Relaxed surfaces of NaLi7I8 (Fm-3m)

Miller indices refer to the conventional cell with roughly a = 12.2 Å. A slab's termination, or an adsorbate's site, needn't be the most stable one. Unless it was free, the lattice is the bulk crystal's, which may come from another functional.

A (100) slab (16 I, 14 Li and 2 Na atoms), relaxed in r2SCAN with the first 16 atoms held:
32
Lattice="8.6016 0 0 0 8.6016 0 0 0 24.0129" pbc="T T F"
I 4.301 4.301 10.382
I 0 0 10.521
I 4.301 0 10.451
Li 2.15 2.15 10.451
Li 6.451 2.15 10.451
I 0 4.301 10.451
Li 2.15 6.451 10.451
Li 6.451 6.451 10.451
Li 0 0 13.492
Li 4.301 0 13.492
I 2.101 2.101 13.492
I 6.5 2.101 13.492
Li 0 4.301 13.492
Na 4.301 4.301 13.492
I 2.101 6.5 13.492
I 6.5 6.5 13.492
Na 0 0 7.358
I 2.207 2.207 7.37
I 6.395 2.207 7.37
I 2.207 6.395 7.37
I 6.395 6.395 7.37
Li 4.301 0 7.64
Li 0 4.301 7.64
Li 4.301 4.301 7.572
Li 2.145 2.145 16.334
Li 6.457 2.145 16.334
Li 2.145 6.457 16.334
Li 6.457 6.457 16.334
I 4.301 0 16.513
I 0 4.301 16.513
I 0 0 16.607
I 4.301 4.301 16.701

A (110) slab (24 I, 21 Li and 3 Na atoms), relaxed in r2SCAN:
48
Lattice="8.6016 0 0 0 12.1645 0 0 0 27.8207" pbc="T T F"
I 6.242 0 7.414
I 6.3 6.082 7.508
Li 6.38 3.039 7.971
Li 6.38 9.126 7.971
Na 8.549 0 9.482
I 0.012 3.142 9.571
Li 8.239 6.082 9.604
I 0.012 9.022 9.571
I 4.273 3.021 9.699
I 4.273 9.144 9.699
Li 4.651 0 9.756
Li 4.562 6.082 9.758
I 2.112 6.082 11.588
I 2.205 0 11.721
Li 6.47 3.025 11.687
Li 6.47 9.139 11.687
Li 2.163 3.043 11.78
I 6.513 6.082 11.818
Li 2.163 9.121 11.78
I 6.505 0 11.865
Li 0.155 0 13.91
Li 4.299 0 13.91
I 4.312 2.957 13.91
I 0.056 3.062 13.91
Li 0.123 6.082 13.91
Na 4.186 6.082 13.91
I 0.056 9.102 13.91
I 4.312 9.207 13.91
I 6.505 0 15.956
Li 2.163 3.043 16.041
I 6.513 6.082 16.003
Li 2.163 9.121 16.041
I 2.205 0 16.1
Li 6.47 3.025 16.133
Li 6.47 9.139 16.133
I 2.112 6.082 16.232
Li 4.651 0 18.065
I 4.273 3.021 18.121
Li 4.562 6.082 18.063
I 4.273 9.144 18.121
I 0.012 3.142 18.25
Li 8.239 6.082 18.217
I 0.012 9.022 18.25
Na 8.549 0 18.339
Li 6.38 3.039 19.85
Li 6.38 9.126 19.85
I 6.3 6.082 20.312
I 6.242 0 20.407

A (210) slab (32 I, 28 Li and 4 Na atoms), relaxed in r2SCAN with the first 32 atoms held:
64
Lattice="12.1645 0 0 -6.0822 13.6003 0 0 0 27.1535" pbc="T T F"
Na 0 2.72 11.521
I 3.111 2.72 11.521
Li 6.082 2.72 11.521
I 9.054 2.72 11.521
Li -3.041 9.52 11.521
Li 3.041 9.52 11.521
I 6.082 9.551 11.459
I 0 9.489 11.583
Li 3.041 5.44 12.881
I 6.082 5.378 12.85
Li 9.123 5.44 12.881
I 0 5.502 12.912
I -3.041 12.24 12.881
Li 0 12.24 12.881
I 3.041 12.24 12.881
Li 6.082 12.24 12.881
Li 3.041 1.36 14.241
I 6.082 1.391 14.179
Li 9.123 1.36 14.241
I -2.972 8.16 14.241
Li 0 8.16 14.241
I 2.972 8.16 14.241
Na 6.082 8.16 14.241
I 0 1.329 14.303
Li 0 4.08 15.601
I 3.041 4.08 15.601
Li 6.082 4.08 15.601
I 9.123 4.08 15.601
I 0 10.818 15.57
Li -3.041 10.88 15.601
Li 3.041 10.88 15.601
I 6.082 10.942 15.632
I 0 8.065 7.451
I 6.082 8.219 7.468
Li -3.051 8.398 7.961
Li 3.051 8.398 7.961
Na 0 10.909 8.735
I -3.125 11.037 8.76
I 3.125 11.037 8.76
Li 6.082 10.766 8.901
Li 0 7.14 10.108
Li 6.082 7.127 10.075
I 6.082 13.554 10.109
I 6.082 0.112 10.16
I -3.054 6.828 10.21
I 3.054 6.828 10.21
Li 3.025 0.011 10.43
Li 9.139 0.011 10.43
Li 3.031 6.767 16.704
Li 9.134 6.767 16.704
I 0 6.687 17.016
I -3.14 13.562 17.019
I 3.14 13.562 17.019
I 6.082 6.623 17.09
Na 0 13.508 17.106
Li 6.082 13.203 17.229
Li 0 9.507 18.122
Li 6.082 9.527 18.159
I -3.059 9.285 18.258
I 3.059 9.285 18.258
Li -3 11.846 19.201
Li 3 11.846 19.201
I 6.082 11.945 19.732
I 0 11.879 19.765

A (311) slab (24 I, 21 Li and 3 Na atoms), relaxed in r2SCAN with the first 20 atoms held:
48
Lattice="8.6016 0 0 -4.3008 14.2641 0 0 0 25.907" pbc="T T F"
I 4.301 6.484 11.099
I -2.2 13.571 11.078
I 2.2 13.571 11.078
I 0 6.454 11.162
Li 0 1.297 12.016
Na 4.301 1.297 12.016
Li -2.15 8.429 12.016
Li 2.15 8.429 12.016
I 0 10.374 12.933
I 4.301 10.404 12.87
I 2.101 3.286 12.954
I 6.5 3.286 12.954
Li 0 5.187 13.849
Li 4.301 5.187 13.849
Li -2.15 12.319 13.849
Li 2.15 12.319 13.849
I -2.101 7.088 14.745
I 2.101 7.088 14.745
I 0 0 14.766
I 0 14.234 14.829
I 2.373 6.186 7.299
I -0.054 13.441 7.406
Na 0.109 7.889 8.325
Li 6.11 0.781 8.689
Li 2.519 0.891 8.713
Li 3.906 7.957 8.728
I 0.035 2.453 9.12
I -2.305 9.674 9.111
I 4.404 2.905 9.222
I 2.111 9.976 9.324
Li -0.143 11.824 9.642
Li 2.2 4.783 9.671
Li 6.692 4.265 10.422
Li 4.308 11.512 10.364
Li 2.016 2.149 15.446
Li -0.18 9.344 15.462
Na 4.389 8.934 16.114
Li 6.614 1.802 16.289
I 4.295 3.6 16.475
I 2.027 10.835 16.54
I 0.02 3.994 16.783
I -2.137 11.249 16.791
Li 2.543 5.643 17.186
Li 6.124 5.572 17.198
Li 3.952 12.771 17.177
Li 0.361 12.905 17.248
I 6.554 0.204 18.521
I 4.364 7.131 18.589
